Relaxed structures: Sn(100) on SnO2-ended BaSnO3(001) (cubic perovskite structure)

The metal film is strained to fit the substrate, and the learned potential PET-MAD placed it. DFT then relaxed the substrate's upper half and the film's two nearest planes, with the rest of the film rigid.

The strained film alone (56 Sn atoms), relaxed in r2SCAN+rVV10:
56
Lattice="4.1183 4.1183 0 -16.4732 16.4732 0 0 0 28.7491" pbc="T T F"
Sn -0.251 1.007 14.26
Sn -4.659 5.418 14.256
Sn -7.012 7.754 14.308
Sn -2.423 3.161 14.355
Sn -9.15 9.906 14.435
Sn -14.416 15.12 14.462
Sn -7.655 12.516 14.588
Sn -12.251 12.974 14.642
Sn -9.827 14.666 14.588
Sn 1.934 2.94 14.763
Sn -0.555 5.41 14.823
Sn -2.828 7.713 14.765
Sn -5.138 9.988 14.811
Sn -12.331 17.153 14.881
Sn -15.958 16.697 17.11
Sn -1.811 2.532 17.214
Sn -4.158 4.89 17.157
Sn -6.479 7.208 17.207
Sn -11.144 11.861 17.245
Sn -10.932 15.759 17.249
Sn 0.744 4.095 17.325
Sn -8.741 9.472 17.301
Sn -6.337 11.186 17.349
Sn -8.606 13.444 17.311
Sn -13.521 14.231 17.253
Sn -1.677 6.527 17.403
Sn -3.927 8.774 17.41
Sn -13.444 18.301 17.445
Sn 0.005 0.723 20.195
Sn -2.349 3.076 20.195
Sn 1.475 3.37 20.195
Sn -4.702 5.429 20.195
Sn -0.878 5.724 20.195
Sn -7.055 7.783 20.195
Sn -3.231 8.077 20.195
Sn -9.409 10.136 20.195
Sn -5.584 10.43 20.195
Sn -11.762 12.489 20.195
Sn -7.938 12.784 20.195
Sn -14.115 14.843 20.195
Sn -10.291 15.137 20.195
Sn -12.644 17.49 20.195
Sn -1.76 2.488 23.128
Sn 0.887 3.959 23.128
Sn -4.114 4.841 23.128
Sn -1.466 6.312 23.128
Sn -6.467 7.195 23.128
Sn -3.819 8.665 23.128
Sn -8.82 9.548 23.128
Sn -6.173 11.019 23.128
Sn -11.174 11.901 23.128
Sn -8.526 13.372 23.128
Sn -13.527 14.254 23.128
Sn -10.879 15.725 23.128
Sn -15.88 16.608 23.128
Sn -13.233 18.078 23.128

The substrate's slab alone (16 Ba, 48 O and 16 Sn atoms), relaxed in r2SCAN+rVV10:
80
Lattice="4.1183 4.1183 0 -16.4732 16.4732 0 0 0 28.7491" pbc="T T F"
O -2.059 2.059 5.5
O 2.059 2.059 5.5
O -6.177 6.178 5.5
O -2.059 6.178 5.5
O -10.296 10.296 5.5
O -6.177 10.296 5.5
O -14.414 14.414 5.5
O -10.296 14.414 5.5
Ba 0 0 5.596
Ba -4.118 4.118 5.596
Ba 0 4.118 5.596
Ba -8.236 8.236 5.596
Ba -4.118 8.236 5.596
Ba -12.355 12.355 5.596
Ba -8.236 12.355 5.596
Ba -12.355 16.473 5.596
Sn -2.059 2.059 7.537
O 0 2.059 7.537
Sn 2.059 2.059 7.537
O -2.059 4.118 7.537
O 2.059 4.118 7.537
Sn -6.177 6.177 7.537
O -4.118 6.177 7.537
Sn -2.059 6.177 7.537
O 0 6.177 7.537
O -6.178 8.237 7.537
O -2.059 8.237 7.537
Sn -10.296 10.296 7.537
O -8.237 10.296 7.537
Sn -6.178 10.296 7.537
O -4.118 10.296 7.537
O -10.296 12.355 7.537
O -6.177 12.355 7.537
Sn -14.414 14.414 7.537
O -12.355 14.414 7.537
Sn -10.296 14.414 7.537
O -8.237 14.414 7.537
O -14.414 16.473 7.537
O -10.296 16.473 7.537
O -12.355 18.532 7.537
O 2.059 2.059 9.612
O -2.06 6.177 9.612
O 2.059 6.177 9.612
O -6.178 10.295 9.612
O -2.06 10.295 9.612
O -10.296 14.414 9.612
O -6.178 14.413 9.612
O -10.296 18.532 9.612
Ba 0 0 9.662
Ba -4.119 4.118 9.662
Ba 0 4.118 9.662
Ba -8.237 8.236 9.662
Ba -4.119 8.236 9.662
Ba -12.355 12.355 9.662
Ba -8.237 12.355 9.662
Ba -12.355 16.473 9.662
Sn 2.058 2.058 11.629
Sn -2.06 6.176 11.629
Sn 2.058 6.176 11.629
Sn -6.178 10.295 11.629
Sn -2.06 10.295 11.629
Sn -10.297 14.413 11.629
Sn -6.178 14.413 11.629
Sn -10.297 18.531 11.629
O -0.001 2.058 11.653
O -2.06 4.117 11.652
O 2.058 4.117 11.652
O -4.119 6.176 11.653
O -0.001 6.176 11.653
O -6.178 8.236 11.652
O -2.06 8.236 11.652
O -8.237 10.294 11.653
O -4.119 10.294 11.653
O -10.297 12.354 11.652
O -6.178 12.354 11.652
O -12.356 14.412 11.653
O -8.237 14.413 11.653
O -14.415 16.472 11.652
O -10.297 16.472 11.652
O -12.356 18.531 11.653

The strained film alone (56 Sn atoms), relaxed in r2SCAN+rVV10:
56
Lattice="4.1183 4.1183 0 -16.4732 16.4732 0 0 0 28.7491" pbc="T T F"
Sn -0.017 0.368 14.046
Sn -2.37 2.722 14.046
Sn -4.723 5.075 14.046
Sn -7.077 7.428 14.046
Sn -9.43 9.781 14.046
Sn -11.783 12.135 14.046
Sn -14.137 14.488 14.046
Sn 1.632 2.838 14.076
Sn -0.722 5.191 14.076
Sn -3.075 7.545 14.076
Sn -5.428 9.898 14.076
Sn -7.782 12.251 14.076
Sn -10.135 14.604 14.076
Sn -12.488 16.958 14.076
Sn -1.675 2.044 16.842
Sn -4.028 4.397 16.842
Sn -6.381 6.75 16.842
Sn -8.734 9.103 16.842
Sn -11.088 11.457 16.842
Sn -13.441 13.81 16.842
Sn -15.794 16.163 16.842
Sn 0.92 3.566 16.855
Sn -1.433 5.92 16.855
Sn -3.787 8.273 16.855
Sn -6.14 10.626 16.855
Sn -8.493 12.98 16.855
Sn -10.846 15.333 16.855
Sn -13.2 17.686 16.855
Sn 0.073 0.287 19.756
Sn -2.281 2.64 19.756
Sn 1.543 2.934 19.756
Sn -4.634 4.993 19.756
Sn -0.81 5.288 19.756
Sn -6.987 7.347 19.756
Sn -3.163 7.641 19.756
Sn -9.341 9.7 19.756
Sn -5.517 9.994 19.756
Sn -11.694 12.053 19.756
Sn -7.87 12.347 19.756
Sn -14.047 14.407 19.756
Sn -10.223 14.701 19.756
Sn -12.577 17.054 19.756
Sn -1.692 2.052 22.69
Sn 0.955 3.523 22.69
Sn -4.046 4.405 22.69
Sn -1.398 5.876 22.69
Sn -6.399 6.758 22.69
Sn -3.752 8.229 22.69
Sn -8.752 9.112 22.69
Sn -6.105 10.582 22.69
Sn -11.106 11.465 22.69
Sn -8.458 12.936 22.69
Sn -13.459 13.818 22.69
Sn -10.811 15.289 22.69
Sn -15.812 16.172 22.69
Sn -13.165 17.642 22.69
